Relaxed structures: P63/mmc Ti3AlC2(0001) on F-43m InSb(110)

11 cells of Ti3AlC2(0001) on 3 of InSb(110), with [5-4-10] along [1-1-2]; the film is strained by +3.7% and −2.7% in the plane and −0.1% along its normal. The learned potential PET-MAD placed the film on the substrate, for up to three pairs of terminations. DFT then relaxed up to 6 Å on each side of the interface, with the rest of the substrate held and the rest of the film rigid, and the same atoms of each slab alone.

The interface (22 Al, 44 C, 30 In, 30 Sb and 66 Ti atoms), relaxed in r2SCAN+rVV10:
192
Lattice="4.6157 6.5275 0 -9.2313 6.5275 0 0 0 53.76" pbc="T T F"
Sb -4.616 5.098 7.047
Sb 0 5.098 7.047
Sb -4.616 11.625 7.047
In -2.311 3.734 7.864
In 2.305 3.734 7.864
In -2.311 10.262 7.864
In -4.609 6.472 9.547
In 0.006 6.472 9.547
In -4.609 13 9.547
Sb -6.917 8.11 9.642
Sb -2.302 8.11 9.642
Sb 2.314 8.11 9.642
In -2.308 3.264 11.916
In 2.308 3.264 11.916
Sb -4.616 4.896 11.916
Sb 0 4.896 11.916
In -2.308 9.791 11.916
Sb -4.616 11.423 11.916
In 0 0 14.224
Sb -2.308 1.632 14.224
In -4.616 6.527 14.224
In 0 6.527 14.224
Sb -6.924 8.159 14.224
Sb -2.308 8.159 14.224
In -2.308 3.264 16.532
In 2.308 3.264 16.532
Sb -4.616 4.896 16.532
Sb 0 4.896 16.532
In -2.308 9.791 16.532
Sb -4.616 11.423 16.532
In 0 0 18.84
Sb -2.308 1.632 18.84
In -4.616 6.527 18.84
In 0 6.527 18.84
Sb -6.924 8.159 18.84
Sb -2.308 8.159 18.84
In -2.308 3.264 21.147
In 2.308 3.264 21.147
Sb -4.616 4.896 21.147
Sb 0 4.896 21.147
In -2.308 9.791 21.147
Sb -4.616 11.423 21.147
In 0 0 23.455
Sb -2.308 1.632 23.455
In -4.616 6.527 23.455
In 0 6.527 23.455
Sb -6.924 8.159 23.455
Sb -2.308 8.159 23.455
In 2.25 3.267 25.71
Sb -4.652 4.859 25.745
Sb -4.621 11.344 25.692
In -2.25 3.336 25.756
Sb 0.043 5.029 25.808
In -2.323 9.693 25.834
In 0.56 6.528 28.146
Sb -1.574 2.063 28.229
In 3.716 5.533 28.211
In -4.749 6.206 28.179
Sb -2.169 8.134 28.218
Sb -6.954 8.558 28.268
Ti 2.371 6.754 30.446
Ti 0.296 1.991 30.461
Ti -2.628 3.211 30.515
Ti -5.569 4.37 30.495
Ti -0.127 4.944 30.518
Ti -3.049 6.165 30.485
Ti -5.997 7.354 30.535
Ti -0.542 7.925 30.509
Ti -3.448 9.155 30.507
Ti -6.419 10.304 30.491
Ti -3.887 12.093 30.55
C -0.408 0.409 31.523
C -3.786 4.575 31.53
C 1.668 5.151 31.518
C -6.678 5.739 31.534
C -1.235 6.332 31.529
C -4.167 7.544 31.519
C 1.272 8.13 31.529
C -4.613 10.509 31.54
C -0.834 3.358 31.552
C -7.124 8.723 31.58
C -1.669 9.31 31.561
Ti -1.531 1.784 32.832
Ti 0.993 3.564 32.837
Ti -1.95 4.76 32.848
Ti 3.501 5.358 32.834
Ti -4.875 5.945 32.843
Ti 0.579 6.538 32.843
Ti -2.363 7.729 32.844
Ti -5.305 8.92 32.848
Ti 0.153 9.508 32.844
Ti -7.818 7.141 32.852
Ti -2.779 10.694 32.852
C 0.295 1.989 34.126
C -2.641 3.178 34.127
C -5.575 4.365 34.128
C -0.123 4.958 34.127
C -3.057 6.145 34.125
C 2.393 6.738 34.121
C -5.997 7.332 34.126
C -0.541 7.924 34.125
C -3.482 9.111 34.126
C -6.418 10.301 34.127
C -3.9 12.08 34.132
Ti -0.412 0.396 35.196
Ti -0.832 3.363 35.196
Ti -3.769 4.549 35.196
Ti 1.686 5.143 35.196
Ti -6.706 5.736 35.196
Ti -1.252 6.33 35.196
Ti -4.189 7.516 35.196
Ti 1.266 8.11 35.196
Ti -7.126 8.703 35.196
Ti -1.671 9.297 35.196
Ti -4.608 10.483 35.196
Al -1.543 1.773 37.478
Al 0.975 3.553 37.478
Al -1.963 4.74 37.478
Al 3.492 5.333 37.478
Al -4.9 5.927 37.478
Al 0.555 6.52 37.478
Al -7.837 7.114 37.478
Al -2.382 7.707 37.478
Al -5.319 8.894 37.478
Al 0.136 9.487 37.478
Al -2.802 10.674 37.478
Ti -0.413 0.394 39.762
Ti -0.832 3.361 39.762
Ti -3.769 4.548 39.762
Ti 1.685 5.142 39.762
Ti -6.707 5.735 39.762
Ti -1.252 6.328 39.762
Ti -4.189 7.515 39.762
Ti 1.266 8.108 39.762
Ti -7.126 8.702 39.762
Ti -1.672 9.295 39.762
Ti -4.609 10.482 39.762
C 0.294 1.985 40.834
C -2.643 3.172 40.834
C -5.58 4.359 40.834
C -0.125 4.952 40.834
C -3.063 6.139 40.834
C 2.392 6.732 40.834
C -6 7.325 40.834
C -0.545 7.919 40.834
C -3.482 9.106 40.834
C -6.419 10.293 40.834
C -3.902 12.073 40.834
Ti -1.523 1.789 42.123
Ti 0.994 3.569 42.123
Ti -1.943 4.756 42.123
Ti 3.512 5.35 42.123
Ti -4.88 5.943 42.123
Ti 0.575 6.536 42.123
Ti -7.818 7.13 42.123
Ti -2.363 7.723 42.123
Ti -5.3 8.91 42.123
Ti 0.155 9.503 42.123
Ti -2.782 10.69 42.123
C -0.408 0.407 43.407
C -0.827 3.374 43.407
C -3.764 4.561 43.407
C 1.69 5.154 43.407
C -6.702 5.747 43.407
C -1.247 6.341 43.407
C -4.184 7.527 43.407
C 1.271 8.121 43.407
C -7.121 8.714 43.407
C -1.666 9.308 43.407
C -4.604 10.495 43.407
Ti 0.299 1.995 44.485
Ti -2.638 3.182 44.485
Ti -5.575 4.369 44.485
Ti -0.12 4.962 44.485
Ti -3.058 6.149 44.485
Ti 2.397 6.743 44.485
Ti -5.995 7.336 44.485
Ti -0.54 7.93 44.485
Ti -3.477 9.116 44.485
Ti -6.414 10.303 44.485
Ti -3.897 12.083 44.485
Al -1.491 1.823 46.723
Al 1.026 3.604 46.723
Al -1.911 4.79 46.723
Al 3.544 5.384 46.723
Al -4.848 5.977 46.723
Al 0.607 6.571 46.723
Al -7.785 7.164 46.723
Al -2.331 7.758 46.723
Al -5.268 8.944 46.723
Al 0.187 9.538 46.723
Al -2.75 10.725 46.723

The strained slab of P63/mmc Ti3AlC2(0001) alone (22 Al, 44 C and 66 Ti atoms), relaxed in r2SCAN+rVV10:
132
Lattice="4.6157 6.5275 0 -9.2313 6.5275 0 0 0 30.24" pbc="T T F"
Ti 0.292 2.003 7.014
Ti -2.645 3.189 7.014
Ti -5.582 4.377 7.014
Ti -0.127 4.97 7.014
Ti -3.064 6.157 7.014
Ti 2.391 6.751 7.014
Ti -6.002 7.344 7.016
Ti -0.547 7.937 7.014
Ti -3.484 9.125 7.015
Ti -6.421 10.311 7.014
Ti -3.904 12.091 7.013
C -0.419 0.401 8.025
C -0.838 3.368 8.024
C -3.775 4.555 8.024
C 1.679 5.149 8.024
C -6.713 5.742 8.024
C -1.258 6.335 8.025
C -4.195 7.522 8.023
C 1.26 8.115 8.025
C -7.133 8.709 8.024
C -1.677 9.302 8.025
C -4.615 10.489 8.024
Ti -1.531 1.786 9.356
Ti 0.987 3.566 9.355
Ti -1.95 4.753 9.355
Ti 3.504 5.347 9.356
Ti -4.887 5.94 9.355
Ti 0.567 6.534 9.356
Ti -7.825 7.127 9.355
Ti -2.37 7.72 9.355
Ti -5.308 8.907 9.355
Ti 0.148 9.501 9.355
Ti -2.79 10.688 9.355
C 0.289 1.985 10.631
C -2.648 3.171 10.631
C -5.585 4.358 10.631
C -0.13 4.952 10.631
C -3.068 6.138 10.631
C 2.387 6.732 10.631
C -6.005 7.325 10.631
C -0.55 7.919 10.631
C -3.487 9.105 10.631
C -6.424 10.292 10.631
C -3.907 12.073 10.631
Ti -0.421 0.389 11.701
Ti -0.84 3.356 11.701
Ti -3.778 4.543 11.701
Ti 1.677 5.136 11.701
Ti -6.715 5.729 11.701
Ti -1.26 6.323 11.701
Ti -4.197 7.51 11.701
Ti 1.258 8.103 11.701
Ti -7.135 8.696 11.701
Ti -1.68 9.29 11.701
Ti -4.617 10.477 11.701
Al -1.552 1.766 13.984
Al 0.966 3.546 13.984
Al -1.971 4.733 13.984
Al 3.484 5.326 13.984
Al -4.908 5.92 13.984
Al 0.547 6.513 13.984
Al -7.846 7.107 13.984
Al -2.391 7.7 13.984
Al -5.328 8.887 13.984
Al 0.127 9.48 13.984
Al -2.81 10.667 13.984
Ti -0.421 0.387 16.267
Ti -0.841 3.354 16.267
Ti -3.778 4.541 16.267
Ti 1.677 5.135 16.267
Ti -6.715 5.728 16.267
Ti -1.261 6.321 16.267
Ti -4.198 7.508 16.267
Ti 1.257 8.102 16.267
Ti -7.135 8.695 16.267
Ti -1.68 9.288 16.267
Ti -4.617 10.475 16.267
C 0.286 1.978 17.339
C -2.651 3.165 17.339
C -5.589 4.352 17.339
C -0.134 4.945 17.339
C -3.071 6.132 17.339
C 2.384 6.725 17.339
C -6.008 7.319 17.339
C -0.554 7.912 17.339
C -3.491 9.099 17.339
C -6.428 10.286 17.339
C -3.91 12.066 17.339
Ti -1.532 1.782 18.628
Ti 0.986 3.562 18.628
Ti -1.952 4.749 18.628
Ti 3.503 5.343 18.628
Ti -4.889 5.936 18.628
Ti 0.566 6.529 18.628
Ti -7.826 7.123 18.628
Ti -2.371 7.716 18.628
Ti -5.309 8.903 18.628
Ti 0.146 9.496 18.628
Ti -2.791 10.683 18.628
C -0.416 0.4 19.912
C -0.836 3.367 19.912
C -3.773 4.554 19.912
C 1.682 5.147 19.912
C -6.71 5.74 19.912
C -1.255 6.334 19.912
C -4.193 7.521 19.912
C 1.262 8.114 19.912
C -7.13 8.707 19.912
C -1.675 9.301 19.912
C -4.612 10.488 19.912
Ti 0.291 1.989 20.991
Ti -2.647 3.175 20.991
Ti -5.584 4.362 20.991
Ti -0.129 4.956 20.991
Ti -3.066 6.142 20.991
Ti 2.389 6.736 20.991
Ti -6.003 7.329 20.991
Ti -0.549 7.923 20.991
Ti -3.486 9.109 20.991
Ti -6.423 10.296 20.991
Ti -3.905 12.077 20.991
Al -1.5 1.817 23.228
Al 1.018 3.597 23.228
Al -1.92 4.784 23.228
Al 3.535 5.377 23.228
Al -4.857 5.97 23.228
Al 0.598 6.564 23.228
Al -7.794 7.157 23.228
Al -2.339 7.751 23.228
Al -5.276 8.937 23.228
Al 0.178 9.531 23.228
Al -2.759 10.718 23.228

The interface (22 Al, 44 C, 30 In, 30 Sb and 66 Ti atoms), relaxed in r2SCAN+rVV10:
192
Lattice="4.6157 6.5275 0 -9.2313 6.5275 0 0 0 53.76" pbc="T T F"
Sb -4.616 5.098 7.082
Sb 0 5.098 7.082
Sb -4.616 11.625 7.082
In -2.311 3.734 7.899
In 2.305 3.734 7.899
In -2.311 10.262 7.899
In -4.609 6.472 9.583
In 0.006 6.472 9.583
In -4.609 13 9.583
Sb -6.917 8.11 9.677
Sb -2.302 8.11 9.677
Sb 2.314 8.11 9.677
In -2.308 3.264 11.951
In 2.308 3.264 11.951
Sb -4.616 4.896 11.951
Sb 0 4.896 11.951
In -2.308 9.791 11.951
Sb -4.616 11.423 11.951
In 0 0 14.259
Sb -2.308 1.632 14.259
In -4.616 6.527 14.259
In 0 6.527 14.259
Sb -6.924 8.159 14.259
Sb -2.308 8.159 14.259
In -2.308 3.264 16.567
In 2.308 3.264 16.567
Sb -4.616 4.896 16.567
Sb 0 4.896 16.567
In -2.308 9.791 16.567
Sb -4.616 11.423 16.567
In 0 0 18.875
Sb -2.308 1.632 18.875
In -4.616 6.527 18.875
In 0 6.527 18.875
Sb -6.924 8.159 18.875
Sb -2.308 8.159 18.875
In -2.308 3.264 21.183
In 2.308 3.264 21.183
Sb -4.616 4.896 21.183
Sb 0 4.896 21.183
In -2.308 9.791 21.183
Sb -4.616 11.423 21.183
In 0 0 23.49
Sb -2.308 1.632 23.49
In -4.616 6.527 23.49
In 0 6.527 23.49
Sb -6.924 8.159 23.49
Sb -2.308 8.159 23.49
Sb -4.641 11.346 25.736
In 2.267 3.237 25.787
In -2.269 3.27 25.814
Sb -4.594 4.885 25.782
Sb 0.01 4.949 25.8
In -2.278 9.763 25.822
Sb -6.993 8.051 28.07
In -4.668 6.285 28.223
In -4.528 12.649 28.198
In 0.289 6.304 28.271
Sb -2.349 8.283 28.334
Sb -1.944 2.208 28.493
Al -1.054 3.998 30.452
Al -4.111 5.066 30.546
Al -7.323 9.214 30.51
Al -1.91 9.929 30.498
Al -4.856 11.11 30.51
Al -0.647 0.878 30.619
Al 1.43 5.595 30.582
Al -6.975 6.271 30.581
Al -1.424 6.832 30.586
Al -4.368 8.178 30.573
Al 0.907 8.676 30.563
Ti -4.773 3.491 32.732
Ti 0.678 4.054 32.721
Ti -2.262 5.262 32.712
Ti -5.177 6.476 32.749
Ti -8.119 7.634 32.734
Ti -5.606 9.429 32.722
Ti -3.087 11.193 32.734
Ti -1.842 2.305 32.761
Ti 3.194 5.863 32.754
Ti 0.281 7.048 32.752
Ti -2.646 8.237 32.764
C -0.024 2.478 33.814
C -2.962 3.679 33.815
C 2.491 4.259 33.807
C -5.89 4.867 33.813
C -0.438 5.443 33.803
C -3.369 6.639 33.816
C 2.077 7.235 33.829
C -6.312 7.838 33.814
C -0.853 8.421 33.822
C -3.793 9.611 33.815
C -4.214 12.568 33.819
Ti -0.714 0.899 35.105
Ti 1.801 2.681 35.097
Ti -1.136 3.87 35.099
Ti -4.074 5.058 35.097
Ti 1.377 5.643 35.101
Ti -7.009 6.243 35.1
Ti -1.553 6.831 35.1
Ti -4.491 8.026 35.105
Ti 0.96 8.62 35.106
Ti -1.971 9.805 35.104
Ti -4.911 10.988 35.098
C -1.83 2.286 36.39
C -4.768 3.473 36.39
C 0.687 4.066 36.39
C -2.25 5.253 36.39
C 3.205 5.846 36.39
C -5.187 6.44 36.39
C 0.268 7.033 36.39
C -8.124 7.627 36.39
C -2.669 8.22 36.39
C -5.607 9.407 36.39
C -3.089 11.187 36.39
Ti -0.02 2.477 37.462
Ti -2.957 3.664 37.462
Ti 2.498 4.257 37.462
Ti -5.894 4.85 37.462
Ti -0.439 5.444 37.462
Ti -3.377 6.631 37.462
Ti 2.078 7.224 37.462
Ti -6.314 7.817 37.462
Ti -0.859 8.411 37.462
Ti -3.796 9.598 37.462
Ti -4.216 12.565 37.462
Al -0.728 0.888 39.746
Al 1.789 2.668 39.746
Al -1.148 3.855 39.746
Al -4.085 5.042 39.746
Al 1.37 5.635 39.746
Al -7.022 6.229 39.746
Al -1.567 6.822 39.746
Al -4.505 8.009 39.746
Al 0.95 8.602 39.746
Al -1.987 9.789 39.746
Al -4.924 10.976 39.746
Ti -0.02 2.477 42.029
Ti -2.957 3.664 42.029
Ti 2.498 4.258 42.029
Ti -5.894 4.851 42.029
Ti -0.44 5.444 42.029
Ti -3.377 6.631 42.029
Ti 2.078 7.225 42.029
Ti -6.314 7.818 42.029
Ti -0.859 8.411 42.029
Ti -3.796 9.598 42.029
Ti -4.216 12.565 42.029
C -1.829 2.288 43.096
C -4.766 3.474 43.096
C 0.689 4.068 43.096
C -2.248 5.255 43.096
C 3.207 5.848 43.096
C -5.186 6.442 43.096
C 0.269 7.035 43.096
C -8.123 7.628 43.096
C -2.668 8.222 43.096
C -5.605 9.409 43.096
C -3.088 11.189 43.096
Ti -0.712 0.908 44.37
Ti 1.806 2.688 44.37
Ti -1.131 3.875 44.37
Ti -4.069 5.061 44.37
Ti 1.386 5.655 44.37
Ti -7.006 6.248 44.37
Ti -1.551 6.842 44.37
Ti -4.488 8.029 44.37
Ti 0.967 8.622 44.37
Ti -1.97 9.809 44.37
Ti -4.908 10.996 44.37
C -0.01 2.491 45.694
C -2.947 3.678 45.694
C 2.508 4.271 45.694
C -5.884 4.864 45.694
C -0.429 5.458 45.694
C -3.367 6.645 45.694
C 2.088 7.238 45.694
C -6.304 7.832 45.694
C -0.849 8.425 45.694
C -3.786 9.612 45.694
C -4.206 12.579 45.694
Ti -1.814 2.307 46.716
Ti -4.752 3.494 46.716
Ti 0.703 4.087 46.716
Ti -2.234 5.274 46.716
Ti 3.221 5.868 46.716
Ti -5.171 6.461 46.716
Ti 0.284 7.054 46.716
Ti -8.108 7.648 46.716
Ti -2.654 8.241 46.716
Ti -5.591 9.428 46.716
Ti -3.073 11.208 46.716

The strained slab of P63/mmc Ti3AlC2(0001) alone (22 Al, 44 C and 66 Ti atoms), relaxed in r2SCAN+rVV10:
132
Lattice="4.6157 6.5275 0 -9.2313 6.5275 0 0 0 30.24" pbc="T T F"
Al -0.673 0.918 7.017
Al 1.844 2.698 7.017
Al -1.094 3.885 7.017
Al -4.031 5.071 7.017
Al 1.424 5.665 7.017
Al -6.968 6.258 7.017
Al -1.513 6.852 7.017
Al -4.45 8.039 7.018
Al 1.005 8.632 7.017
Al -1.933 9.819 7.017
Al -4.871 11.006 7.017
Ti -1.822 2.285 9.242
Ti -4.759 3.471 9.241
Ti 0.695 4.065 9.242
Ti -2.242 5.252 9.242
Ti 3.213 5.845 9.242
Ti -5.179 6.439 9.241
Ti 0.276 7.032 9.242
Ti -8.116 7.625 9.242
Ti -2.661 8.219 9.242
Ti -5.599 9.406 9.242
Ti -3.081 11.186 9.242
C -0.008 2.47 10.329
C -2.946 3.656 10.329
C 2.509 4.25 10.329
C -5.883 4.843 10.329
C -0.428 5.437 10.329
C -3.365 6.623 10.329
C 2.09 7.217 10.329
C -6.303 7.81 10.329
C -0.848 8.404 10.329
C -3.785 9.591 10.329
C -4.205 12.558 10.329
Ti -0.707 0.886 11.607
Ti 1.811 2.666 11.607
Ti -1.126 3.853 11.607
Ti -4.063 5.039 11.607
Ti 1.392 5.633 11.607
Ti -7 6.226 11.607
Ti -1.546 6.82 11.607
Ti -4.483 8.007 11.607
Ti 0.972 8.6 11.607
Ti -1.965 9.787 11.607
Ti -4.903 10.974 11.607
C -1.822 2.271 12.901
C -4.759 3.458 12.901
C 0.696 4.051 12.901
C -2.242 5.238 12.901
C 3.213 5.831 12.901
C -5.179 6.425 12.901
C 0.276 7.018 12.901
C -8.116 7.612 12.901
C -2.661 8.205 12.901
C -5.598 9.392 12.901
C -3.081 11.172 12.901
Ti -0.011 2.462 13.972
Ti -2.949 3.649 13.972
Ti 2.506 4.242 13.972
Ti -5.886 4.835 13.972
Ti -0.431 5.429 13.972
Ti -3.368 6.616 13.972
Ti 2.087 7.209 13.972
Ti -6.306 7.803 13.972
Ti -0.851 8.396 13.972
Ti -3.788 9.583 13.972
Ti -4.208 12.55 13.972
Al -0.72 0.873 16.257
Al 1.798 2.654 16.257
Al -1.14 3.84 16.257
Al -4.077 5.027 16.257
Al 1.378 5.621 16.257
Al -7.014 6.214 16.257
Al -1.559 6.807 16.257
Al -4.496 7.994 16.257
Al 0.958 8.588 16.257
Al -1.979 9.774 16.257
Al -4.916 10.961 16.257
Ti -0.012 2.462 18.54
Ti -2.949 3.649 18.54
Ti 2.506 4.243 18.54
Ti -5.886 4.836 18.54
Ti -0.431 5.429 18.54
Ti -3.369 6.616 18.54
Ti 2.086 7.21 18.54
Ti -6.306 7.803 18.54
Ti -0.851 8.397 18.54
Ti -3.788 9.583 18.54
Ti -4.208 12.55 18.54
C -1.821 2.273 19.607
C -4.758 3.46 19.607
C 0.697 4.053 19.607
C -2.24 5.24 19.607
C 3.215 5.833 19.607
C -5.177 6.427 19.607
C 0.278 7.02 19.607
C -8.114 7.614 19.607
C -2.66 8.207 19.607
C -5.597 9.394 19.607
C -3.079 11.174 19.607
Ti -0.703 0.893 20.881
Ti 1.814 2.673 20.881
Ti -1.123 3.86 20.881
Ti -4.06 5.047 20.881
Ti 1.395 5.64 20.881
Ti -6.997 6.233 20.881
Ti -1.543 6.827 20.881
Ti -4.48 8.014 20.881
Ti 0.975 8.607 20.881
Ti -1.962 9.794 20.881
Ti -4.899 10.981 20.881
C -0.001 2.476 22.205
C -2.939 3.663 22.205
C 2.516 4.256 22.205
C -5.876 4.85 22.205
C -0.421 5.443 22.205
C -3.358 6.63 22.205
C 2.097 7.223 22.205
C -6.296 7.817 22.205
C -0.841 8.41 22.205
C -3.778 9.597 22.205
C -4.198 12.564 22.205
Ti -1.806 2.292 23.227
Ti -4.743 3.479 23.227
Ti 0.712 4.072 23.227
Ti -2.226 5.259 23.227
Ti 3.229 5.853 23.227
Ti -5.163 6.446 23.227
Ti 0.292 7.04 23.227
Ti -8.1 7.633 23.227
Ti -2.645 8.226 23.227
Ti -5.582 9.413 23.227
Ti -3.065 11.193 23.227
